Relaxed structures from a DFT study of Te on As's site at the Ga core of the 90° Shockley partial in GaAs (F-43m)

They can include metastable forms and reference structures, such as a clean host or a free molecule. Learned potentials proposed many of the starting structures, and made any amorphous part.

The defect in the dipole's cell (As287Ga288Te, charge -1), relaxed in r2SCAN:
576
Lattice="19.6274 -19.6999 0.0151 21.968 19.6999 -0.0305 0 0 16.0337" pbc="T T T"
As 20.427 -16.831 0.031
Ga 22.712 -16.002 0.024
As 15.673 -13.546 0.029
As 22.615 -13.547 0.015
Ga 17.99 -12.72 0.026
As 10.982 -10.268 0.03
As 17.963 -10.256 0.015
Ga 13.313 -9.434 0.007
Ga 20.281 -9.439 0.009
As 20.316 -6.979 0.004
Ga 29.461 -6.248 0
Ga 8.592 -6.13 0.024
Ga 15.699 -6.145 0.005
As 8.498 -3.669 0.023
As 15.826 -3.683 -0.003
As 36.181 -3.732 0.031
Ga 3.804 -2.868 0.026
Ga 18.192 -2.867 -0.003
As 38.155 -0.429 0.016
Ga 1.115 0.411 0.044
As 35.428 2.806 0.028
Ga 37.73 3.688 0.017
As 30.606 6.092 0.023
As 16.722 6.207 -0.006
As 23.591 6.16 -0.009
Ga 32.946 6.935 0.017
Ga 19.016 7.011 -0.011
Ga 25.924 6.967 -0.004
As 25.951 9.431 -0.001
As 19.024 9.454 -0.003
Ga 14.428 10.233 0.012
Ga 28.276 10.25 0.012
Ga 21.324 10.273 -0.008
As 14.39 12.665 0.048
As 21.278 12.724 -0.004
As 28.245 12.717 0.001
Ga 16.661 13.527 0.004
Ga 23.58 13.543 -0.006
As 23.471 15.997 -0.007
Ga 18.816 16.818 0.004
Ga 31.738 -3.001 0.103
As 3.46 -0.417 0.096
Ga 35.793 0.327 0.094
Ga 7.902 0.416 0.066
Ga 30.603 3.6 0.061
Ga 13.974 0.651 0.214
As 32.217 -0.688 0.422
Ga 11.677 0.729 1.054
Ga 12.175 -6.09 1.944
As 12.233 -3.601 1.852
As 28.749 -0.484 1.934
Ga 24.335 0.419 1.924
As 10.979 2.96 1.875
Ga 13.225 3.848 1.942
Ga 8.701 7.02 1.941
As 16.975 -16.829 2.04
Ga 19.272 -15.996 2.036
As 19.166 -13.539 2.026
As 26.045 -13.502 1.991
Ga 14.467 -12.761 2.035
Ga 21.468 -12.72 2.018
As 14.465 -10.272 2.02
As 21.432 -10.264 2.011
As 28.306 -10.253 1.981
Ga 30.617 -9.491 1.991
Ga 9.816 -9.411 2.036
Ga 16.796 -9.441 2.022
Ga 23.732 -9.436 2.006
As 30.607 -7.071 1.989
As 16.836 -6.969 2.022
As 23.757 -6.986 2.001
As 9.822 -6.916 2.023
Ga 19.173 -6.155 2.011
Ga 26.061 -6.179 1.99
As 5.018 -3.676 2.039
As 19.303 -3.693 2.012
As 26.149 -3.727 1.986
Ga 21.643 -2.858 1.993
Ga 28.454 -2.936 1.979
Ga 14.683 -2.822 1.988
Ga 35.087 -2.829 2.044
As 15.228 -0.399 2.029
As 21.973 -0.41 1.978
Ga 17.526 0.426 2.012
Ga 39.288 0.412 2.006
As 4.237 2.87 2.013
As 17.73 2.883 1.994
As 24.646 2.867 1.977
Ga 34.179 3.529 2.046
Ga 20.038 3.71 1.993
Ga 27.027 3.653 1.982
Ga 6.484 3.761 1.964
As 34.106 6.048 2.016
As 27.095 6.128 1.993
As 20.135 6.164 1.994
As 13.278 6.259 1.99
Ga 29.446 6.926 2.034
Ga 15.584 7.009 1.998
Ga 22.446 6.99 1.995
As 15.582 9.439 2.011
As 22.474 9.447 1.999
As 29.462 9.417 2.015
Ga 17.87 10.267 2
Ga 24.79 10.268 2.001
As 17.823 12.71 2.002
As 24.758 12.729 2.002
Ga 20.111 13.536 2
Ga 27.074 13.561 2.006
As 20 15.982 1.996
Ga 22.278 16.815 1.995
As 21.98 19.271 2.003
Ga 32.882 -6.226 2.081
As 32.851 -3.804 2.126
Ga 7.332 -2.8 2.058
As 34.633 -0.443 2.084
Ga 4.652 0.423 2.084
As 31.728 2.727 2.091
As 7.045 -0.343 2.214
Ga 31.06 0.321 2.265
Te 11.747 -0.377 3.615
Ga 11.108 -2.986 3.939
Ga 27.646 0.386 3.898
Ga 35.955 0.379 3.911
Ga 9.854 3.804 3.928
As 9.851 6.234 3.934
As 20.437 -16.827 4.04
Ga 22.725 -15.997 4.036
As 15.689 -13.54 4.033
As 22.617 -13.546 4.023
Ga 18.002 -12.717 4.028
Ga 24.905 -12.719 4.01
As 10.98 -10.275 4.035
As 17.972 -10.257 4.021
As 24.864 -10.274 4.006
Ga 27.159 -9.472 3.989
Ga 13.302 -9.405 4.015
Ga 20.287 -9.44 4.015
As 20.323 -6.983 4.01
As 27.157 -7.041 3.992
As 13.32 -6.911 3.993
Ga 29.466 -6.317 3.988
Ga 22.635 -6.153 4.003
Ga 8.651 -6.055 4.038
Ga 15.675 -6.121 4.023
As 29.469 -3.909 3.967
As 22.752 -3.699 3.997
As 36.235 -3.739 4.014
As 15.78 -3.648 4.029
As 8.638 -3.546 4.047
Ga 3.779 -2.88 4.033
Ga 25.069 -2.879 3.987
Ga 18.166 -2.847 4.012
As 3.454 -0.424 4.036
As 25.34 -0.428 3.97
As 38.28 -0.429 4.047
Ga 1.132 0.417 4.022
Ga 20.872 0.426 4.009
Ga 14.248 0.496 4.05
As 28.159 2.813 4.007
As 35.459 2.828 4.042
As 14.308 2.939 3.95
As 21.162 2.876 3.994
As 7.57 3.005 3.996
Ga 16.618 3.721 3.994
Ga 23.499 3.701 3.984
Ga 37.755 3.7 4.012
As 16.694 6.166 4.002
As 23.6 6.163 3.993
Ga 32.946 6.926 4.015
Ga 12.141 7.03 3.995
Ga 18.995 6.984 3.998
Ga 25.933 6.978 3.993
As 19.013 9.432 4
As 25.967 9.448 4.001
As 12.132 9.453 3.997
Ga 14.438 10.229 4.018
Ga 21.313 10.259 4.003
Ga 28.298 10.28 4.011
As 14.417 12.655 4.041
As 21.27 12.711 4.005
As 28.288 12.764 4.007
Ga 16.686 13.522 4.013
Ga 23.57 13.532 4.005
As 23.454 15.985 4.003
Ga 18.868 16.817 4.013
Ga 31.697 -3.036 4.146
As 18.52 -0.402 4.064
Ga 30.598 3.567 4.088
As 30.605 6.069 4.059
Ga 8.023 0.618 4.314
As 31.229 -0.633 4.627
Ga 10.19 0.661 5.486
As 28.911 -0.607 5.73
Ga 28.447 -3 5.949
As 34.889 -0.453 5.935
As 10.95 2.955 5.918
Ga 19.277 -15.995 6.049
As 19.167 -13.537 6.037
As 26.045 -13.501 6.028
Ga 14.509 -12.712 6.032
Ga 21.47 -12.72 6.03
As 21.432 -10.264 6.021
As 28.312 -10.255 5.991
As 14.484 -10.241 6.018
Ga 30.613 -9.467 6.016
Ga 9.816 -9.414 6.039
Ga 16.812 -9.428 6.022
Ga 23.733 -9.437 6.008
As 16.849 -6.966 6.014
As 23.757 -6.989 6.006
As 30.609 -7.041 6.015
As 9.821 -6.92 6.042
Ga 19.182 -6.153 6.012
Ga 26.064 -6.192 5.997
Ga 12.171 -6.089 6.026
As 4.986 -3.71 6.033
As 19.309 -3.697 6.005
As 26.142 -3.748 5.992
As 12.227 -3.595 6.037
Ga 21.646 -2.863 6.001
Ga 35.102 -2.915 6.011
Ga 14.644 -2.784 6.046
As 21.972 -0.416 6.005
Ga 24.29 0.436 5.981
Ga 39.368 0.428 6.029
As 4.232 2.876 6.031
As 17.707 2.875 6.006
As 24.627 2.88 5.995
Ga 13.25 3.735 5.986
Ga 20.028 3.698 5.996
Ga 26.993 3.69 5.981
Ga 34.263 3.679 6.038
Ga 6.493 3.76 6.032
As 34.158 6.146 6.025
As 13.261 6.178 5.985
As 20.128 6.156 6.002
As 27.082 6.153 6.004
Ga 8.709 7.008 5.958
Ga 15.561 6.98 6.008
Ga 22.443 6.978 5.999
Ga 29.432 6.952 6.033
As 15.574 9.418 6.019
As 22.469 9.435 6.006
As 29.456 9.434 6.021
Ga 17.87 10.241 6.007
Ga 24.785 10.251 6.007
As 17.836 12.683 6.006
As 24.746 12.71 6.009
Ga 20.12 13.529 6.016
Ga 27.059 13.535 6.009
As 20.019 15.978 6.017
Ga 22.298 16.82 6.02
As 22.063 19.284 6.037
As 16.978 -16.825 6.054
Ga 32.906 -6.262 6.061
As 32.88 -3.834 6.107
Ga 7.284 -2.824 6.051
As 6.737 -0.411 6.124
Ga 4.457 0.412 6.082
Ga 17.352 0.429 6.073
As 31.933 2.802 6.111
As 14.952 -0.33 6.21
Ga 32.627 0.414 6.337
As 10.175 -0.407 7.718
Ga 27.884 0.405 7.834
Ga 10.801 -2.801 7.938
As 25.485 -0.42 7.916
Ga 35.938 0.373 7.94
Ga 9.87 3.791 7.941
Ga 22.723 -15.993 8.048
As 15.68 -13.536 8.044
As 22.626 -13.536 8.034
Ga 17.998 -12.714 8.041
Ga 24.905 -12.673 8.02
As 10.979 -10.261 8.049
As 17.967 -10.251 8.032
As 24.879 -10.232 8.013
Ga 13.312 -9.432 8.027
Ga 20.285 -9.435 8.025
Ga 27.183 -9.431 7.996
As 13.354 -6.957 8.007
As 20.32 -6.975 8.02
As 27.203 -6.986 8.001
Ga 22.638 -6.151 8.011
Ga 29.509 -6.192 8.012
Ga 8.588 -6.133 8.047
Ga 15.698 -6.142 8.02
As 36.228 -3.783 8.01
As 15.822 -3.682 8.01
As 22.76 -3.692 8.004
As 29.567 -3.74 7.995
Ga 18.186 -2.867 8.012
Ga 25.082 -2.861 7.986
As 18.541 -0.423 8.017
As 38.249 -0.434 8.017
Ga 20.861 0.428 7.995
As 28.194 2.847 7.959
As 35.453 2.818 8.04
As 7.632 2.883 8.011
As 21.149 2.877 8.005
As 14.374 3.008 8.011
Ga 23.486 3.707 7.998
Ga 37.76 3.702 8.032
Ga 16.657 3.766 8.011
As 30.607 6.092 8.032
As 9.841 6.219 7.961
As 16.715 6.198 8.012
As 23.587 6.162 8.008
Ga 32.942 6.947 8.023
Ga 12.14 6.995 7.988
Ga 19.011 7.004 8.009
Ga 25.921 6.969 8.012
As 12.135 9.421 7.991
As 19.022 9.448 8.016
As 25.948 9.431 8.016
Ga 14.432 10.22 8.025
Ga 28.274 10.249 8.026
Ga 21.323 10.265 8.014
As 21.281 12.716 8.021
As 28.241 12.715 8.02
Ga 16.689 13.481 8.008
Ga 23.582 13.537 8.02
As 23.475 15.99 8.025
Ga 18.852 16.802 8.018
As 20.44 -16.825 8.058
As 8.492 -3.673 8.056
Ga 3.806 -2.873 8.059
As 3.475 -0.42 8.139
Ga 1.149 0.419 8.101
Ga 7.88 0.401 8.111
Ga 30.609 3.6 8.06
As 14.405 12.653 8.056
Ga 31.885 -3.012 8.169
Ga 13.883 0.634 8.29
As 32.45 -0.624 8.641
Ga 11.649 0.621 9.344
As 34.694 -0.606 9.804
As 12.24 -3.575 9.881
As 28.761 -0.47 9.904
Ga 24.332 0.423 9.935
As 10.976 2.942 9.918
As 19.168 -13.535 10.044
As 26.045 -13.502 10.009
Ga 14.469 -12.757 10.048
Ga 21.471 -12.715 10.035
As 14.465 -10.27 10.038
As 21.436 -10.26 10.026
As 28.304 -10.252 9.998
Ga 30.614 -9.499 10.005
Ga 16.796 -9.438 10.037
Ga 23.737 -9.431 10.02
As 30.603 -7.078 10.004
As 16.835 -6.966 10.037
As 23.764 -6.98 10.013
As 9.826 -6.903 10.045
Ga 19.172 -6.154 10.026
Ga 26.071 -6.17 10.001
Ga 12.173 -6.06 9.971
As 19.299 -3.692 10.026
As 26.162 -3.715 9.991
Ga 35.103 -3.021 10.028
Ga 21.639 -2.857 10.004
Ga 28.47 -2.926 9.992
Ga 14.681 -2.805 9.997
As 21.974 -0.41 9.991
Ga 17.505 0.421 10.04
Ga 39.27 0.422 10.043
As 4.24 2.873 10.037
As 17.726 2.877 10.014
As 24.646 2.87 9.99
Ga 34.155 3.555 10.033
Ga 20.031 3.708 10.013
Ga 27.026 3.655 9.996
Ga 6.489 3.76 9.989
Ga 13.218 3.835 9.984
As 27.095 6.13 10.008
As 34.101 6.064 10.022
As 13.276 6.249 10.011
As 20.132 6.163 10.015
Ga 29.444 6.936 10.042
Ga 8.7 7.021 9.962
Ga 15.581 6.998 10.017
Ga 22.444 6.988 10.015
As 15.582 9.429 10.027
As 22.473 9.444 10.021
As 29.463 9.426 10.029
Ga 17.871 10.257 10.023
Ga 24.79 10.265 10.022
As 17.824 12.701 10.03
As 24.76 12.726 10.026
Ga 20.111 13.528 10.025
Ga 27.076 13.56 10.031
As 19.998 15.978 10.028
Ga 22.277 16.815 10.024
As 21.963 19.272 10.04
As 16.983 -16.822 10.06
Ga 19.282 -15.989 10.058
Ga 9.816 -9.398 10.055
Ga 32.892 -6.301 10.102
As 5.022 -3.679 10.066
Ga 7.337 -2.799 10.105
As 15.214 -0.395 10.066
Ga 4.648 0.425 10.122
As 31.706 2.76 10.115
As 32.855 -3.88 10.196
As 7.021 -0.345 10.252
Ga 31.03 0.368 10.344
As 11.771 -0.363 11.657
Ga 11.186 -2.751 11.939
Ga 27.665 0.379 11.906
Ga 9.858 3.811 11.945
As 15.672 -13.553 12.049
As 22.613 -13.545 12.04
Ga 17.991 -12.725 12.045
Ga 24.902 -12.72 12.027
As 17.965 -10.263 12.037
As 24.859 -10.276 12.022
Ga 27.153 -9.472 12.006
Ga 13.302 -9.398 12.032
Ga 20.283 -9.444 12.03
As 20.32 -6.985 12.024
As 27.15 -7.043 12.007
As 13.322 -6.904 12.008
Ga 29.46 -6.329 12.006
Ga 22.633 -6.155 12.015
Ga 15.676 -6.113 12.039
As 29.45 -3.919 11.982
As 22.749 -3.7 12.005
As 15.776 -3.644 12.044
Ga 25.066 -2.877 11.991
Ga 18.161 -2.847 12.028
As 25.351 -0.426 11.972
As 38.068 -0.431 11.983
Ga 20.881 0.424 12.026
Ga 35.671 0.392 12.001
As 28.156 2.814 12.022
As 35.409 2.846 12.032
As 14.296 2.88 11.967
As 21.166 2.875 12.009
As 7.576 3.004 12.015
Ga 16.592 3.698 12.011
Ga 23.503 3.7 12.002
Ga 37.743 3.684 12.022
As 9.848 6.238 11.954
As 16.686 6.15 12.02
As 23.604 6.162 12.011
Ga 32.943 6.932 12.034
Ga 12.138 7.028 12.01
Ga 18.986 6.977 12.019
Ga 25.938 6.979 12.012
As 12.129 9.449 12.012
As 19.008 9.429 12.026
As 25.974 9.451 12.019
Ga 14.439 10.205 12.039
Ga 21.309 10.256 12.024
Ga 28.305 10.291 12.028
As 21.265 12.71 12.03
As 28.308 12.778 12.026
Ga 16.675 13.508 12.041
Ga 23.567 13.531 12.026
As 23.45 15.984 12.028
Ga 18.829 16.818 12.025
As 20.436 -16.828 12.061
Ga 22.724 -15.996 12.055
As 10.981 -10.269 12.051
Ga 8.671 -6.009 12.056
As 36.205 -3.746 12.075
As 8.7 -3.497 12.063
Ga 3.776 -2.88 12.056
As 3.434 -0.425 12.064
As 18.532 -0.405 12.077
Ga 1.11 0.414 12.056
Ga 14.066 0.41 12.053
Ga 30.576 3.608 12.113
As 30.596 6.096 12.071
As 14.415 12.626 12.073
Ga 31.671 -3.048 12.186
Ga 8.063 0.617 12.313
As 31.145 -0.645 12.604
Ga 10.303 0.608 13.317
As 28.872 -0.642 13.759
As 10.949 2.925 13.923
As 26.041 -13.502 14.044
Ga 21.458 -12.729 14.046
As 21.422 -10.272 14.037
As 28.302 -10.258 14.008
As 14.483 -10.245 14.032
Ga 30.605 -9.478 14.03
Ga 16.81 -9.43 14.04
Ga 23.722 -9.447 14.024
As 30.59 -7.058 14.034
As 16.848 -6.966 14.029
As 23.743 -6.998 14.021
Ga 19.182 -6.154 14.028
Ga 26.048 -6.205 14.013
Ga 12.172 -6.062 14.031
As 26.107 -3.761 14.003
As 4.999 -3.704 14.046
As 19.31 -3.698 14.02
As 12.231 -3.569 14.028
Ga 28.409 -3.039 13.971
Ga 21.65 -2.864 14.016
Ga 7.299 -2.811 14.04
As 21.989 -0.418 14.02
As 34.712 -0.447 14.047
Ga 24.312 0.429 14
Ga 39.208 0.407 14.021
As 4.232 2.876 14.046
As 17.712 2.874 14.017
As 24.631 2.876 14.013
Ga 13.237 3.732 13.973
Ga 20.031 3.696 14.01
Ga 26.995 3.684 14.005
Ga 6.491 3.76 14.041
As 27.086 6.149 14.023
As 34.152 6.14 14.039
As 13.261 6.176 13.999
As 20.131 6.155 14.019
Ga 8.702 7.011 13.97
Ga 15.56 6.977 14.023
Ga 22.446 6.978 14.015
As 15.573 9.415 14.044
As 22.472 9.435 14.023
As 29.459 9.441 14.04
Ga 17.863 10.251 14.029
Ga 24.788 10.253 14.023
As 17.819 12.697 14.042
As 24.751 12.712 14.024
Ga 20.103 13.541 14.03
Ga 27.065 13.541 14.021
As 19.99 15.995 14.034
Ga 22.272 16.827 14.029
As 21.954 19.284 14.024
As 16.949 -16.831 14.065
Ga 19.258 -16.006 14.06
As 19.153 -13.547 14.053
Ga 14.503 -12.717 14.053
Ga 9.82 -9.407 14.056
As 9.828 -6.91 14.054
Ga 32.886 -6.278 14.08
As 32.831 -3.863 14.137
Ga 35.031 -2.898 14.066
Ga 14.642 -2.785 14.071
As 6.753 -0.398 14.123
Ga 4.471 0.414 14.09
Ga 17.355 0.429 14.073
As 31.888 2.837 14.116
Ga 34.228 3.669 14.073
Ga 29.432 6.959 14.059
As 14.967 -0.335 14.186
Ga 32.384 0.426 14.367
As 10.17 -0.41 15.608
Ga 10.807 -2.792 15.93
As 25.498 -0.428 15.944
Ga 27.903 0.392 15.883
Ga 9.868 3.801 15.926
Ga 24.893 -12.687 16.035
As 24.86 -10.25 16.031
Ga 27.161 -9.457 16.014
As 13.355 -6.958 16.008
As 27.163 -7.024 16.02
Ga 22.634 -6.155 16.03
As 29.476 -3.825 16.009
As 22.756 -3.695 16.024
Ga 25.079 -2.867 16.012
As 18.549 -0.423 16.021
Ga 20.871 0.425 16.008
As 28.194 2.839 15.984
As 7.633 2.891 16.022
As 21.153 2.874 16.02
As 14.39 3.035 16.007
Ga 23.489 3.704 16.017
Ga 16.674 3.779 16.02
As 9.841 6.226 15.969
Ga 12.141 7.001 15.998
As 12.133 9.425 16.008
